Relaxed structures from a DFT study of SiH2(NHtBu)2 adsorbed on hydroxylated α-Al2O3(0001), with 15.3 bridging OH per nm²

They can include metastable forms and reference structures, such as a clean host or a free molecule. Learned potentials proposed many of the starting structures, and made any amorphous part.

A slab (Al49C8H43N2O84Si), relaxed in r2SCAN+rVV10 with the first 35 atoms held:
187
Lattice="12.5758 0 0 -6.2879 10.891 0 0 0 31" pbc="T T F"
Al 0.001 0 5
Al 8.085 1.556 5
Al 3.594 3.112 5
Al -0.897 4.668 5
Al 7.187 6.224 5
Al 2.696 7.78 5
Al -1.796 9.335 5
O 11.002 0.59 5.137
O 1.299 1.069 5.137
O 3.871 1.453 5.137
O 6.511 2.146 5.137
O 9.383 2.625 5.137
O -0.621 3.009 5.137
O 2.019 3.702 5.137
O 4.892 4.181 5.137
O 7.464 4.565 5.137
O -2.472 5.258 5.137
O 0.401 5.737 5.137
O 2.972 6.121 5.137
O 5.612 6.814 5.137
O -4.091 7.293 5.137
O -1.519 7.677 5.137
O 1.121 8.369 5.137
O 3.994 8.848 5.137
O 6.565 9.233 5.137
O -3.37 9.925 5.137
O -0.498 10.404 5.137
O 2.074 10.789 5.137
Al 5.391 1.038 6.002
Al 0.899 2.594 6.002
Al 8.984 4.149 6.002
Al 4.492 5.705 6.002
Al 0.001 7.261 6.002
Al -4.49 8.817 6.002
Al 3.594 10.373 6.002
Al 2.695 0.519 6.281
Al 10.78 2.075 6.281
Al 6.289 3.631 6.282
Al 1.797 5.187 6.282
Al -2.694 6.742 6.281
Al 5.391 8.298 6.281
Al 0.899 9.854 6.281
O 4.276 0.066 7.28
O 6.789 0.559 7.279
O 9.597 0.933 7.279
O -0.216 1.621 7.281
O 2.297 2.115 7.279
O 5.106 2.489 7.281
O 7.867 3.177 7.282
O 10.381 3.671 7.278
O 0.615 4.044 7.279
O 3.377 4.732 7.281
O 5.891 5.227 7.279
O 8.699 5.601 7.28
O -1.114 6.288 7.281
O 1.399 6.782 7.278
O 4.208 7.156 7.28
O 6.97 7.844 7.28
O -3.093 8.339 7.278
O -0.283 8.713 7.278
O 2.478 9.4 7.28
O 4.991 9.894 7.277
O -4.774 10.268 7.278
Al -1.796 9.334 8.148
Al -6.287 10.888 8.149
Al 8.086 1.554 8.15
Al 3.593 3.11 8.153
Al -0.897 4.666 8.152
Al 7.188 6.223 8.152
Al 2.696 7.777 8.15
Al 5.385 1.039 8.612
Al 0.896 2.592 8.612
Al 8.98 4.152 8.612
Al 4.489 5.704 8.612
Al -0.003 7.26 8.611
Al -4.492 8.819 8.613
Al 3.591 10.373 8.61
O 8.362 0.12 9.464
O 11.183 0.477 9.467
O 1.111 0.961 9.466
O 3.867 1.674 9.469
O 6.693 2.032 9.472
O 9.196 2.521 9.466
O -0.623 3.233 9.463
O 2.202 3.589 9.468
O 4.705 4.076 9.467
O 7.462 4.789 9.467
O -2.29 5.146 9.469
O 0.214 5.632 9.467
O 2.97 6.343 9.464
O 5.795 6.7 9.47
O 8.296 7.189 9.468
O -1.522 7.9 9.459
O 1.305 8.256 9.467
O 3.804 8.742 9.464
O 6.559 9.452 9.454
O -3.184 9.818 9.467
O -0.681 10.3 9.466
Al 2.687 0.516 10.404
Al 10.78 2.074 10.385
Al 6.289 3.631 10.388
Al 1.797 5.183 10.389
Al -2.694 6.743 10.391
Al 5.389 8.296 10.379
Al 0.903 9.85 10.384
Al 12.558 0.017 10.719
Al 8.064 1.577 10.721
Al 3.571 3.13 10.724
Al -0.922 4.691 10.724
Al 7.164 6.246 10.727
Al 2.672 7.796 10.722
Al -1.812 9.351 10.712
O 6.952 0.436 11.619
H 4.835 0.62 11.605
O 9.603 1.103 11.576
O -0.424 1.545 11.618
O 2.444 2.003 11.605
H 0.332 2.157 11.628
O 5.114 2.658 11.568
O 7.663 3.097 11.629
O -2.046 3.556 11.612
O 0.619 4.211 11.57
O 3.17 4.652 11.63
O 6.042 5.112 11.616
O 8.705 5.775 11.574
O -1.325 6.211 11.627
O 1.548 6.665 11.611
O 4.215 7.322 11.567
O 6.763 7.772 11.634
O -2.948 8.236 11.592
H 7.52 8.384 11.632
O -0.275 8.875 11.56
O 2.276 9.318 11.631
O 5.137 9.776 11.598
O -4.772 10.446 11.564
O -2.197 10.883 11.628
H 8.416 3.711 11.652
H 3.922 5.267 11.653
H -0.578 6.832 11.655
H 3.033 9.928 11.652
H 7.393 0.121 12.413
H -1.643 3.273 12.437
H 6.444 4.82 12.438
H 1.94 6.381 12.44
H 5.533 9.48 12.421
H 9.745 1.401 12.475
H 2.768 1.719 12.463
H 5.256 2.934 12.473
H 0.788 4.467 12.477
H 8.88 6.03 12.48
H 4.377 7.583 12.472
H -2.623 7.975 12.457
H -0.122 9.104 12.477
H -4.675 10.514 12.524
H -2.133 10.692 13.608
H 11.607 0.279 13.721
H 5.925 1.295 13.671
H 1.006 1.68 13.86
H -3.348 8.076 14.309
H 6.984 9.178 14.318
H 0.454 9.863 14.308
N -4.991 9.952 14.583
N -2.203 10.504 14.611
C 5.66 1.45 14.719
C 11.658 0.067 14.79
H 4.841 2.175 14.772
C 1.12 1.488 14.928
Si -3.413 9.382 15.033
H 4.927 9.976 14.99
H 2.181 1.528 15.182
H 6.527 1.873 15.231
C 0.526 0.124 15.284
H 11.053 0.812 15.314
C 0.118 10.035 15.335
C 5.233 0.133 15.369
H 0.602 2.279 15.477
H -0.182 9.074 15.757
H 0.974 10.41 15.902
H -3.251 9.068 16.475
C 4.848 0.404 16.824
C -5.733 10.816 16.802
H 3.988 1.075 16.872
H 6.459 9.829 17.07
H 1.571 0.008 17.193
H -0.058 0.68 17.3
H 5.683 0.878 17.343
H -1.688 10.377 17.356

A slab (Al49C8H43N2O84Si), relaxed in r2SCAN+rVV10 with the first 35 atoms held:
187
Lattice="12.5758 0 0 -6.2879 10.891 0 0 0 31" pbc="T T F"
Al 0.001 0 5
Al 8.085 1.556 5
Al 3.594 3.112 5
Al -0.897 4.668 5
Al 7.187 6.224 5
Al 2.696 7.78 5
Al -1.796 9.335 5
O 11.002 0.59 5.137
O 1.299 1.069 5.137
O 3.871 1.453 5.137
O 6.511 2.146 5.137
O 9.383 2.625 5.137
O -0.621 3.009 5.137
O 2.019 3.702 5.137
O 4.892 4.181 5.137
O 7.464 4.565 5.137
O -2.472 5.258 5.137
O 0.401 5.737 5.137
O 2.972 6.121 5.137
O 5.612 6.814 5.137
O -4.091 7.293 5.137
O -1.519 7.677 5.137
O 1.121 8.369 5.137
O 3.994 8.848 5.137
O 6.565 9.233 5.137
O -3.37 9.925 5.137
O -0.498 10.404 5.137
O 2.074 10.789 5.137
Al 5.391 1.038 6.002
Al 0.899 2.594 6.002
Al 8.984 4.149 6.002
Al 4.492 5.705 6.002
Al 0.001 7.261 6.002
Al -4.49 8.817 6.002
Al 3.594 10.373 6.002
Al 2.696 0.519 6.281
Al 10.78 2.075 6.281
Al 6.289 3.631 6.281
Al 1.797 5.187 6.281
Al -2.694 6.743 6.281
Al 5.39 8.299 6.281
Al 0.899 9.854 6.281
O 4.275 0.065 7.281
O 6.789 0.559 7.278
O 9.599 0.933 7.28
O -0.217 1.62 7.282
O 2.297 2.114 7.278
O 5.106 2.489 7.278
O 7.868 3.178 7.279
O 10.381 3.671 7.276
O 0.614 4.044 7.278
O 3.377 4.734 7.28
O 5.89 5.228 7.278
O 8.699 5.601 7.278
O -1.115 6.29 7.279
O 1.399 6.783 7.278
O 4.208 7.157 7.279
O 6.97 7.846 7.281
O -3.092 8.339 7.278
O -0.283 8.713 7.279
O 2.479 9.402 7.281
O 4.992 9.896 7.281
O -4.775 10.269 7.28
Al -0.898 4.667 8.149
Al 0.002 -0.001 8.152
Al 8.085 1.556 8.15
Al 3.593 3.111 8.151
Al 7.188 6.223 8.15
Al 2.695 7.779 8.151
Al -1.795 9.334 8.152
Al 5.386 1.038 8.611
Al 0.895 2.596 8.612
Al 8.98 4.152 8.61
Al 4.489 5.707 8.611
Al -0.002 7.262 8.611
Al -4.493 8.818 8.612
Al 3.591 10.375 8.613
O 8.361 0.122 9.467
O 11.183 0.479 9.482
O 1.11 0.966 9.471
O 3.868 1.677 9.464
O 6.693 2.033 9.465
O 9.195 2.522 9.462
O -0.627 3.229 9.461
O 2.205 3.59 9.464
O 4.705 4.077 9.464
O 7.461 4.79 9.461
O -2.288 5.148 9.463
O 0.215 5.631 9.461
O 2.971 6.346 9.463
O 5.795 6.702 9.469
O 8.297 7.189 9.466
O -1.522 7.901 9.464
O 1.305 8.258 9.468
O 3.808 8.746 9.468
O 6.564 9.458 9.465
O -3.187 9.814 9.469
O -0.685 10.3 9.467
Al 2.699 0.519 10.388
Al 10.774 2.079 10.393
Al 6.287 3.629 10.382
Al 1.8 5.186 10.387
Al -2.693 6.74 10.388
Al 5.39 8.297 10.383
Al 0.898 9.853 10.388
Al 12.557 0.021 10.725
Al 8.061 1.576 10.719
Al 3.571 3.134 10.722
Al -0.915 4.69 10.716
Al 7.164 6.243 10.722
Al 2.672 7.799 10.724
Al -1.819 9.354 10.725
O 0.629 4.207 11.544
O 6.941 0.444 11.614
O 9.599 1.125 11.588
O -0.413 1.546 11.643
O 2.446 2.001 11.611
H 0.34 2.165 11.639
O 5.112 2.655 11.566
O 7.657 3.101 11.617
O -2.05 3.566 11.596
H 8.406 3.722 11.628
O 3.172 4.655 11.627
O 6.039 5.111 11.61
O 8.705 5.769 11.567
O -1.317 6.209 11.622
O 1.545 6.668 11.606
H -0.564 6.824 11.649
O 4.215 7.328 11.569
O 6.766 7.766 11.63
O -2.945 8.222 11.611
H 7.526 8.374 11.645
O -0.277 8.88 11.57
O 2.271 9.322 11.626
O 5.154 9.777 11.624
H 3.019 9.942 11.643
O -4.766 10.435 11.571
O -2.219 10.877 11.63
H 4.822 0.6 11.653
H 3.926 5.268 11.652
H 7.346 0.161 12.437
H 2.84 1.72 12.44
H 6.443 4.816 12.429
H 1.918 6.377 12.441
H -2.567 7.94 12.447
H 5.587 9.448 12.416
H 9.707 1.451 12.485
H 5.283 2.913 12.471
H -1.699 3.321 12.456
H 0.782 4.405 12.468
H 8.863 6.029 12.474
H 4.374 7.59 12.476
H -0.11 9.139 12.476
H -4.582 10.686 12.476
H 3.803 10.47 13.63
H 11.587 1.648 13.664
H 9.121 3.917 13.781
H -0.4 4.077 13.998
H -2.133 6.074 14.045
H 7.666 4.719 14.37
H 6.241 10.447 14.358
H 8.894 0.441 14.613
N 11.182 1.865 14.578
H -3.621 6.895 14.587
C 8.56 4.172 14.681
C 3.519 10.731 14.651
C -2.752 6.314 14.916
H 8.248 3.242 15.16
Si -0.867 3.368 15.224
H 3.299 9.807 15.192
C 10.922 0.627 15.341
C 5.911 10.67 15.377
C 9.381 5.031 15.638
H -2.163 6.947 15.586
H 0.427 0.318 15.882
H 5.747 9.723 15.897
N -2.029 4.266 16.11
H 0.264 3.28 16.192
H 7.652 5.963 16.557
C 10.492 0.965 16.766
H 9.594 1.585 16.765
C 8.534 5.393 16.856
H -1.672 4.635 16.981
H 10.282 0.045 17.314
H 11.274 1.504 17.306
H 8.207 4.489 17.374
H 9.107 6.005 17.558

A slab (Al49C8H43N2O84Si), relaxed in r2SCAN+rVV10 with the first 35 atoms held:
187
Lattice="12.5758 0 0 -6.2879 10.891 0 0 0 31" pbc="T T F"
Al 0.001 0 5
Al 8.085 1.556 5
Al 3.594 3.112 5
Al -0.897 4.668 5
Al 7.187 6.224 5
Al 2.696 7.78 5
Al -1.796 9.335 5
O 11.002 0.59 5.137
O 1.299 1.069 5.137
O 3.871 1.453 5.137
O 6.511 2.146 5.137
O 9.383 2.625 5.137
O -0.621 3.009 5.137
O 2.019 3.702 5.137
O 4.892 4.181 5.137
O 7.464 4.565 5.137
O -2.472 5.258 5.137
O 0.401 5.737 5.137
O 2.972 6.121 5.137
O 5.612 6.814 5.137
O -4.091 7.293 5.137
O -1.519 7.677 5.137
O 1.121 8.369 5.137
O 3.994 8.848 5.137
O 6.565 9.233 5.137
O -3.37 9.925 5.137
O -0.498 10.404 5.137
O 2.074 10.789 5.137
Al 5.391 1.038 6.002
Al 0.899 2.594 6.002
Al 8.984 4.149 6.002
Al 4.492 5.705 6.002
Al 0.001 7.261 6.002
Al -4.49 8.817 6.002
Al 3.594 10.373 6.002
Al 2.695 0.52 6.281
Al 10.78 2.074 6.281
Al 6.29 3.63 6.28
Al 1.796 5.188 6.281
Al -2.694 6.742 6.281
Al 5.391 8.298 6.281
Al 0.898 9.855 6.281
O 4.272 0.07 7.282
O 6.789 0.559 7.275
O 9.601 0.93 7.276
O -0.215 1.62 7.28
O 2.296 2.118 7.28
O 5.104 2.491 7.278
O 7.871 3.175 7.278
O 10.386 3.67 7.277
O 0.613 4.047 7.281
O 3.374 4.736 7.283
O 5.89 5.225 7.275
O 8.702 5.599 7.278
O -1.116 6.292 7.282
O 1.397 6.785 7.28
O 4.207 7.155 7.279
O 6.973 7.841 7.28
O -3.09 8.338 7.282
O -0.287 8.712 7.282
O 2.48 9.4 7.28
O 4.996 9.891 7.276
O -4.774 10.266 7.28
Al 7.189 6.217 8.146
Al 8.089 1.552 8.15
Al 3.593 3.114 8.152
Al -0.899 4.671 8.154
Al 2.694 7.781 8.15
Al -1.797 9.342 8.158
Al -6.285 10.889 8.153
Al 5.386 1.045 8.612
Al 0.898 2.593 8.61
Al 8.986 4.138 8.611
Al 4.485 5.708 8.609
Al -0.004 7.271 8.612
Al -4.485 8.812 8.609
Al 3.596 10.371 8.61
O 8.369 0.125 9.457
O 11.194 0.455 9.469
O 1.113 0.96 9.464
O 3.862 1.696 9.465
O 6.697 2.034 9.457
O 9.208 2.51 9.458
O -0.618 3.217 9.468
O 2.194 3.605 9.474
O 4.707 4.081 9.462
O 7.464 4.778 9.459
O -2.286 5.132 9.469
O 0.202 5.639 9.47
O 2.964 6.36 9.465
O 5.798 6.688 9.465
O 8.3 7.181 9.47
O -1.524 7.895 9.483
O 1.302 8.271 9.473
O 3.82 8.74 9.461
O 6.573 9.431 9.467
O -3.186 9.81 9.477
O -0.686 10.302 9.455
Al 2.701 0.543 10.38
Al 10.794 2.044 10.395
Al 6.29 3.612 10.387
Al 1.786 5.221 10.38
Al -2.692 6.728 10.378
Al 5.4 8.273 10.387
Al 0.903 9.887 10.395
Al 8.081 1.577 10.722
Al 3.578 3.171 10.725
Al -0.91 4.628 10.73
Al 7.165 6.198 10.713
Al 2.692 7.833 10.718
Al -1.784 9.364 10.733
Al 6.291 10.854 10.726
O 4.072 0.021 11.589
O 6.923 0.48 11.57
H 4.837 0.619 11.637
O 9.612 1.104 11.584
O -0.425 1.479 11.622
O 2.383 2.09 11.605
O 5.099 2.661 11.568
O 7.667 3.095 11.609
O 10.54 3.522 11.604
H 8.413 3.717 11.644
O 0.64 4.363 11.637
O 3.168 4.708 11.602
O 6.041 5.087 11.608
H 3.918 5.326 11.635
O 8.717 5.785 11.574
O -1.331 6.178 11.619
H -0.483 6.643 11.625
O 1.486 6.76 11.602
O 4.211 7.309 11.568
O 6.759 7.705 11.642
O -2.971 8.267 11.63
O -0.258 9.017 11.633
O 2.292 9.349 11.611
O 5.172 9.732 11.613
O -4.734 10.567 11.627
H 0.414 1.952 11.677
H 7.588 8.197 11.65
H 3.024 9.986 11.662
H 1.063 3.538 11.894
H 0.171 8.202 11.906
H -4.292 9.764 11.918
H 7.142 0.116 12.43
H 2.668 1.697 12.436
H 6.425 4.816 12.446
H 1.784 6.361 12.425
H 9.744 1.471 12.463
H 5.278 2.891 12.479
H -1.804 3.243 12.5
H 8.841 6.019 12.498
H 4.37 7.572 12.474
H -2.628 7.986 12.485
H 5.558 9.48 12.456
H -1.841 5.717 13.47
H 10.722 0.272 13.674
H 8.234 4.148 13.947
H 8.328 1.258 14.046
H 0.088 6.909 13.954
H -1.171 8.151 14.027
N -2.258 5.683 14.402
N 10.387 2.825 14.626
C -0.586 7.448 14.624
C 10.928 0.434 14.732
H -1.197 3.022 14.721
H 11.989 0.68 14.824
Si 9.427 4.275 14.816
C 8.584 1.246 15.108
C 10.067 1.551 15.321
H 0.019 8.033 15.319
H 4.46 10.39 15.27
C -1.477 6.473 15.386
H 8.338 0.264 15.514
H 7.951 1.983 15.611
H 0.115 5.016 15.613
H -3.056 7.921 15.675
H 8.937 4.444 16.212
C -0.589 5.564 16.245
C -2.433 7.262 16.282
C 10.36 1.664 16.822
H -1.19 4.84 16.803
H -3.088 6.594 16.843
H 11.419 1.88 16.986
H -0.016 6.148 16.969
H -1.875 7.87 16.997
H 10.124 0.729 17.335
H 9.773 2.462 17.279

A slab (Al49C8H43N2O84Si), relaxed in r2SCAN+rVV10 with the first 35 atoms held:
187
Lattice="12.5758 0 0 -6.2879 10.891 0 0 0 31" pbc="T T F"
Al 0.001 0 5
Al 8.085 1.556 5
Al 3.594 3.112 5
Al -0.897 4.668 5
Al 7.187 6.224 5
Al 2.696 7.78 5
Al -1.796 9.335 5
O 11.002 0.59 5.137
O 1.299 1.069 5.137
O 3.871 1.453 5.137
O 6.511 2.146 5.137
O 9.383 2.625 5.137
O -0.621 3.009 5.137
O 2.019 3.702 5.137
O 4.892 4.181 5.137
O 7.464 4.565 5.137
O -2.472 5.258 5.137
O 0.401 5.737 5.137
O 2.972 6.121 5.137
O 5.612 6.814 5.137
O -4.091 7.293 5.137
O -1.519 7.677 5.137
O 1.121 8.369 5.137
O 3.994 8.848 5.137
O 6.565 9.233 5.137
O -3.37 9.925 5.137
O -0.498 10.404 5.137
O 2.074 10.789 5.137
Al 5.391 1.038 6.002
Al 0.899 2.594 6.002
Al 8.984 4.149 6.002
Al 4.492 5.705 6.002
Al 0.001 7.261 6.002
Al -4.49 8.817 6.002
Al 3.594 10.373 6.002
Al 2.696 0.519 6.28
Al 10.78 2.075 6.28
Al 6.289 3.631 6.281
Al 1.797 5.187 6.28
Al -2.694 6.742 6.28
Al 5.39 8.299 6.281
Al 0.899 9.854 6.28
O 4.276 0.066 7.28
O 6.789 0.559 7.278
O 9.598 0.933 7.279
O -0.216 1.621 7.279
O 2.298 2.115 7.277
O 5.107 2.489 7.279
O 7.868 3.177 7.282
O 10.381 3.671 7.279
O 0.615 4.044 7.278
O 3.377 4.733 7.28
O 5.891 5.226 7.278
O 8.7 5.6 7.279
O -1.116 6.288 7.281
O 1.399 6.782 7.278
O 4.208 7.156 7.279
O 6.97 7.845 7.28
O -3.092 8.338 7.278
O -0.284 8.712 7.279
O 2.479 9.4 7.28
O 4.992 9.894 7.278
O -4.774 10.268 7.278
Al -0.896 4.665 8.149
Al 7.188 6.223 8.149
Al -1.795 9.334 8.149
Al 8.086 1.553 8.152
Al 3.594 3.11 8.151
Al 2.696 7.777 8.152
Al -6.286 10.889 8.15
Al 5.388 1.039 8.612
Al 0.897 2.593 8.611
Al 8.981 4.149 8.611
Al 4.488 5.706 8.612
Al -0.002 7.261 8.611
Al -4.493 8.818 8.611
Al 3.591 10.372 8.612
O 8.36 0.12 9.464
O 11.187 0.476 9.466
O 1.113 0.963 9.465
O 3.87 1.676 9.465
O 6.695 2.033 9.471
O 9.197 2.52 9.468
O -0.625 3.23 9.458
O 2.204 3.589 9.466
O 4.706 4.076 9.465
O 7.465 4.789 9.468
O -2.293 5.144 9.476
O 0.211 5.63 9.464
O 2.969 6.343 9.463
O 5.796 6.701 9.466
O 8.299 7.187 9.464
O -1.52 7.898 9.465
O 1.305 8.257 9.466
O 3.807 8.743 9.466
O 6.564 9.455 9.464
O -3.185 9.815 9.465
O -0.684 10.3 9.466
Al 2.697 0.518 10.389
Al 10.781 2.071 10.386
Al 6.287 3.628 10.386
Al 1.797 5.183 10.391
Al -2.693 6.74 10.387
Al 5.389 8.297 10.387
Al 0.901 9.852 10.386
Al 12.555 0.019 10.721
Al 8.065 1.575 10.725
Al 3.571 3.133 10.722
Al -0.915 4.679 10.718
Al 7.162 6.243 10.717
Al 2.673 7.796 10.723
Al -1.817 9.356 10.718
O 6.944 0.442 11.618
O 9.606 1.098 11.566
O -0.421 1.539 11.626
O 2.447 1.998 11.608
O 5.113 2.655 11.57
O 7.664 3.103 11.627
O -2.033 3.55 11.617
H 8.413 3.723 11.64
O 0.624 4.206 11.559
O 3.17 4.653 11.626
O 6.039 5.112 11.609
O 8.7 5.78 11.593
O -1.319 6.201 11.636
O 1.541 6.669 11.601
H -0.559 6.81 11.646
O 4.215 7.321 11.566
O 6.765 7.765 11.627
O -2.952 8.225 11.594
H 7.513 8.386 11.641
O -0.277 8.881 11.566
O 2.273 9.319 11.628
O 5.141 9.778 11.608
H 3.028 9.933 11.649
O -4.769 10.434 11.57
O -2.218 10.872 11.633
H 4.821 0.598 11.657
H 0.329 2.158 11.652
H 3.92 5.271 11.651
H 7.355 0.144 12.433
H 2.833 1.724 12.442
H -1.617 3.248 12.432
H 6.436 4.828 12.436
H 1.891 6.375 12.446
H -2.584 7.986 12.448
H 5.532 9.494 12.438
H 9.785 1.346 12.473
H 5.275 2.924 12.474
H 0.766 4.452 12.475
H 8.807 6.166 12.463
H 4.381 7.569 12.475
H -0.115 9.147 12.47
H -4.609 10.705 12.473
H 9.053 2.945 13.723
H -1.863 4.952 13.69
H -1.328 7.512 13.831
H 0.629 5.583 13.977
H 1.091 8.18 14.169
H -1.766 9.175 14.269
H 8.333 5.255 14.373
N -1.609 4.687 14.638
H 10.313 2.097 14.661
C 9.447 2.764 14.725
C -1.595 8.17 14.665
H 0.634 9.8 14.725
C 0.796 8.764 15.044
H -2.522 7.804 15.108
Si -0.157 5.372 15.225
H 8.666 2.264 15.303
C 9.853 4.085 15.388
C 8.648 5.03 15.396
C -0.468 8.187 15.695
H 1.63 8.762 15.751
H 7.797 4.577 15.911
H 8.898 5.967 15.897
H 0.572 4.441 16.119
N -0.24 6.813 16.169
H -1.067 10.077 16.58
C 10.29 3.812 16.825
H -1.449 3.112 16.852
C -0.873 9.048 16.89
H 0.328 6.796 17.005
H -1.984 4.735 17.327
H 9.461 3.376 17.385
H -1.773 8.647 17.359
H -0.075 9.068 17.637

The free adsorbate (C8H22N2Si), relaxed in r2SCAN+rVV10:
33
C8H22N2Si
Si 0.008 -1.419 -0.499
H 0.274 -2.485 -1.509
H 0.201 -2.006 0.852
C 3.053 1.326 -0.447
C 2.363 0.096 0.136
C 2.117 0.315 1.631
C 3.255 -1.134 -0.067
N 1.069 -0.066 -0.554
H 4.005 1.509 0.055
H 3.254 1.188 -1.512
H 2.425 2.211 -0.323
H 1.585 -0.532 2.066
H 3.063 0.432 2.165
H 1.516 1.213 1.786
H 4.221 -1.006 0.427
H 3.429 -1.306 -1.131
H 2.782 -2.026 0.349
H 1.015 0.49 -1.397
C -2.066 0.154 1.27
C -2.447 0.046 -0.205
C -2.256 1.408 -0.885
C -3.906 -0.39 -0.329
N -1.604 -0.972 -0.845
H -2.206 -0.803 1.775
H -1.023 0.456 1.381
H -2.687 0.902 1.765
H -1.218 1.732 -0.785
H -2.495 1.339 -1.948
H -2.901 2.168 -0.437
H -4.059 -1.354 0.159
H -4.19 -0.488 -1.38
H -4.571 0.344 0.129
H -2.006 -1.341 -1.693
